Relaxed structures: Os(0001) on ZnO(10−10) (wurtzite structure)

The metal film is strained to fit the substrate, and the learned potential PET-MAD placed it. DFT then relaxed the substrate's upper half and the film's two nearest planes, with the rest of the film rigid.

The substrate's slab alone (18 O and 18 Zn atoms), relaxed in r2SCAN+rVV10:
36
Lattice="0 5.1955 0 -9.6755 0 0 0 0 26.2969" pbc="T T F"
O -6.45 1.986 5.5
O -3.225 1.986 5.5
O 0 1.986 5.5
Zn -6.453 0.167 5.77
Zn -3.228 0.167 5.77
Zn -0.003 0.167 5.77
Zn -8.062 2.583 6.318
Zn -4.837 2.583 6.318
Zn -1.612 2.583 6.318
O -8.066 4.55 6.381
O -4.84 4.55 6.381
O -1.615 4.55 6.381
Zn -8.063 0.002 8.28
Zn -4.838 0.002 8.28
Zn -1.613 0.002 8.28
O -8.063 1.973 8.28
O -4.838 1.973 8.28
O -1.613 1.973 8.28
Zn -6.452 2.618 9.129
Zn -3.226 2.618 9.129
Zn -0.001 2.618 9.129
O -6.451 4.583 9.18
O -3.226 4.583 9.18
O -0.001 4.583 9.18
O -6.45 1.987 11.044
O -3.225 1.987 11.044
O 0 1.987 11.044
Zn -6.451 0.02 11.136
Zn -3.226 0.02 11.136
Zn -0.001 0.02 11.136
Zn -8.063 2.797 11.658
Zn -4.838 2.797 11.658
Zn -1.613 2.797 11.658
O -8.064 4.617 11.955
O -4.839 4.617 11.955
O -1.613 4.617 11.955

The strained film alone (32 Os atoms), relaxed in r2SCAN+rVV10:
32
Lattice="0 5.1955 0 -9.6755 0 0 0 0 26.2969" pbc="T T F"
Os -6.94 0.598 14.307
Os -2.103 0.598 14.307
Os -9.359 1.897 14.307
Os -4.521 1.897 14.307
Os -6.94 3.196 14.307
Os -2.103 3.196 14.307
Os -9.359 4.495 14.307
Os -4.521 4.495 14.307
Os -5.355 0.598 16.411
Os -0.517 0.598 16.411
Os -7.774 1.897 16.411
Os -2.936 1.897 16.411
Os -5.355 3.196 16.411
Os -0.517 3.196 16.411
Os -7.774 4.495 16.411
Os -2.936 4.495 16.411
Os -6.937 0.6 18.579
Os -2.1 0.6 18.579
Os -9.356 1.898 18.579
Os -4.519 1.898 18.579
Os -6.937 3.197 18.579
Os -2.1 3.197 18.579
Os -9.356 4.496 18.579
Os -4.519 4.496 18.579
Os -5.325 0.599 20.735
Os -0.487 0.599 20.735
Os -7.744 1.898 20.735
Os -2.906 1.898 20.735
Os -5.325 3.197 20.735
Os -0.487 3.197 20.735
Os -7.744 4.496 20.735
Os -2.906 4.496 20.735
